Relaxed surfaces of WRu7 (P-6m2)

Miller indices refer to the conventional cell with roughly a = 5.5 Å, c = 4.3 Å. A slab's termination, or an adsorbate's site, needn't be the most stable one. Unless it was free, the lattice is the bulk crystal's, which may come from another functional.

A (11-21) slab (35 Ru and 5 W atoms), relaxed in r2SCAN with the first 16 atoms held:
40
Lattice="6.9339 0 0 0.5312 6.9136 0 0 0 25.1244" pbc="T T F"
W 2.665 2.469 10.841
Ru 5.081 3.62 10.825
Ru 6.376 5.949 10.841
Ru 1.333 0.148 10.858
Ru 3.754 0.244 11.967
Ru 6.132 1.398 11.991
Ru 0.531 3.681 12.014
Ru 2.915 4.872 11.991
Ru 1.577 1.504 13.14
W 5.331 4.937 13.14
Ru 0.813 6.088 13.123
Ru 3.998 2.617 13.157
Ru 5.05 0.427 14.289
Ru 6.42 2.713 14.266
Ru 1.864 3.867 14.289
Ru 3.197 6.149 14.313
Ru 5.821 2.168 7.531
Ru 2.654 5.666 7.535
Ru 5.083 6.829 7.534
Ru 1.293 3.395 7.568
Ru 2.41 1.184 8.504
Ru 3.729 3.447 8.522
W 0.076 0.018 8.579
Ru 6.149 4.666 8.555
Ru 4.773 1.192 9.71
Ru 0.234 2.399 9.69
Ru 1.604 4.688 9.685
Ru 4.003 5.803 9.714
W 0.532 0.5 15.44
Ru 2.971 1.643 15.404
Ru 4.264 3.991 15.436
Ru 6.686 5.079 15.452
Ru 0.774 2.916 16.589
Ru 2.192 5.177 16.6
Ru 4.524 6.339 16.564
Ru 5.343 1.666 16.653
W 3.153 2.892 17.521
Ru 1.882 0.648 17.633
Ru 5.572 4.121 17.604
Ru 6.937 6.426 17.602

A (10-11) slab (28 Ru and 4 W atoms), relaxed in r2SCAN with the first 12 atoms held:
32
Lattice="5.4403 0 0 2.7202 6.3781 0 0 0 26.9166" pbc="T T F"
Ru 2.72 0.289 11.615
Ru 5.44 0.272 11.631
W 5.44 2.898 12.144
Ru 2.72 2.874 12.166
Ru 4.06 4.935 13.195
Ru 6.82 4.935 13.195
Ru 1.388 1.169 13.721
Ru 4.053 1.169 13.721
Ru 2.72 3.187 14.791
Ru 5.44 3.17 14.806
Ru 2.72 5.772 15.342
W 5.44 5.796 15.32
Ru 1.339 1.707 7.516
Ru 4.102 1.707 7.516
Ru 2.72 3.733 8.507
Ru 5.44 3.7 8.499
W 5.44 0.033 8.975
Ru 5.44 6.37 8.953
Ru 1.378 2.03 10.002
Ru 4.063 2.03 10.002
Ru 4.109 4.652 10.551
Ru 6.771 4.652 10.551
Ru 1.346 1.464 16.355
Ru 4.095 1.464 16.355
Ru 4.044 4.083 16.931
Ru 6.837 4.083 16.931
Ru 5.44 6.048 18.036
Ru 2.72 6.065 17.967
W 2.72 2.283 18.392
Ru 5.44 2.341 18.457
Ru 4.066 4.315 19.413
Ru 6.815 4.315 19.413

A (30-31) slab (49 Ru and 7 W atoms), relaxed in r2SCAN with the first 24 atoms held:
56
Lattice="5.4403 0 0 2.7202 13.7309 0 0 0 24.3609" pbc="T T F"
W 5.44 4.038 10.331
Ru 1.38 6.331 10.32
Ru 4.06 6.331 10.32
Ru 2.72 4.027 10.361
Ru 2.72 1.48 11.069
Ru 5.44 1.472 11.09
Ru 4.108 12.928 11.054
Ru 6.773 12.928 11.054
Ru 2.72 8.065 11.836
W 5.44 8.076 11.806
Ru 4.06 10.369 11.795
Ru 6.82 10.369 11.795
Ru 1.388 3.235 12.529
Ru 4.053 3.235 12.529
Ru 2.72 5.518 12.544
Ru 5.44 5.51 12.565
Ru 1.34 0.676 13.271
Ru 4.1 0.676 13.271
Ru 2.72 12.103 13.311
W 5.44 12.114 13.281
Ru 4.053 7.273 14.004
Ru 6.828 7.273 14.004
Ru 5.44 9.548 14.041
Ru 2.72 9.556 14.019
Ru 5.44 9.707 7.498
W 2.72 9.76 7.531
Ru 4.088 11.968 7.467
Ru 6.793 11.967 7.466
Ru 1.344 4.875 8.221
Ru 4.096 4.875 8.222
Ru 2.72 7.143 8.181
Ru 5.44 7.101 8.2
Ru 2.721 0.015 8.904
W 5.44 0.027 8.913
Ru 1.386 2.283 8.898
Ru 4.054 2.283 8.897
Ru 4.097 8.886 9.583
Ru 6.784 8.886 9.583
Ru 2.72 11.159 9.596
Ru 5.44 11.156 9.578
Ru 1.343 4.724 14.746
Ru 4.097 4.723 14.747
W 2.72 2.432 14.783
Ru 5.44 2.424 14.79
Ru 4.067 11.352 15.435
Ru 6.813 11.352 15.435
Ru 2.72 13.584 15.422
Ru 5.441 13.57 15.498
Ru 4.039 8.711 16.116
Ru 6.842 8.711 16.116
W 2.72 6.354 16.167
Ru 5.441 6.531 16.178
Ru 5.44 3.887 16.829
Ru 1.338 1.661 16.853
Ru 4.102 1.661 16.853
Ru 2.72 3.905 16.897

A (10-13) slab (56 Ru and 8 W atoms), relaxed in r2SCAN with the first 24 atoms held:
64
Lattice="5.4403 0 0 2.7202 14.7738 0 0 0 25.4863" pbc="T T F"
Ru 1.332 3.52 10.793
Ru 4.108 3.52 10.793
Ru 2.72 9.389 11.255
Ru 5.44 9.367 11.261
Ru 2.72 1.22 11.492
W 5.44 1.251 11.483
Ru 1.34 7.146 11.937
Ru 4.1 7.146 11.937
Ru 4.108 13.786 12.164
Ru 6.773 13.786 12.164
Ru 2.72 4.86 12.632
Ru 5.44 4.882 12.626
Ru 2.72 11.487 12.863
W 5.44 11.517 12.854
Ru 1.38 2.639 13.308
Ru 4.06 2.639 13.308
Ru 4.053 9.279 13.535
Ru 6.828 9.279 13.535
Ru 2.72 0.374 13.997
Ru 5.44 0.352 14.003
W 2.72 7.01 14.225
Ru 5.44 6.979 14.234
Ru 4.06 12.905 14.679
Ru 6.82 12.905 14.679
Ru 5.44 14.682 7.489
W 2.72 14.714 7.579
Ru 1.354 5.85 7.979
Ru 4.086 5.85 7.979
Ru 4.086 12.548 8.129
Ru 6.794 12.548 8.129
Ru 2.72 3.673 8.605
Ru 5.44 3.684 8.609
Ru 2.72 10.248 8.823
W 5.44 10.288 8.874
Ru 1.358 1.408 9.16
Ru 4.082 1.408 9.16
Ru 4.062 8.04 9.397
Ru 6.819 8.04 9.397
Ru 2.72 13.879 9.892
Ru 5.44 13.865 9.872
Ru 5.44 5.733 10.112
W 2.72 5.76 10.115
Ru 4.07 11.643 10.571
Ru 6.811 11.643 10.571
Ru 1.338 4.781 14.931
Ru 4.103 4.781 14.931
Ru 5.44 10.616 15.36
Ru 2.72 10.651 15.38
Ru 2.72 2.509 15.615
W 5.44 2.492 15.587
Ru 4.081 8.344 16.033
Ru 6.8 8.344 16.033
Ru 1.392 0.243 16.334
Ru 4.049 0.243 16.334
Ru 2.72 6.149 16.642
Ru 5.44 6.146 16.632
W 5.44 12.718 16.84
Ru 2.72 12.701 16.903
Ru 1.351 3.827 17.332
Ru 4.09 3.827 17.332
Ru 4.093 10.6 17.529
Ru 6.788 10.6 17.529
Ru 2.72 1.731 17.964
Ru 5.44 1.677 17.965
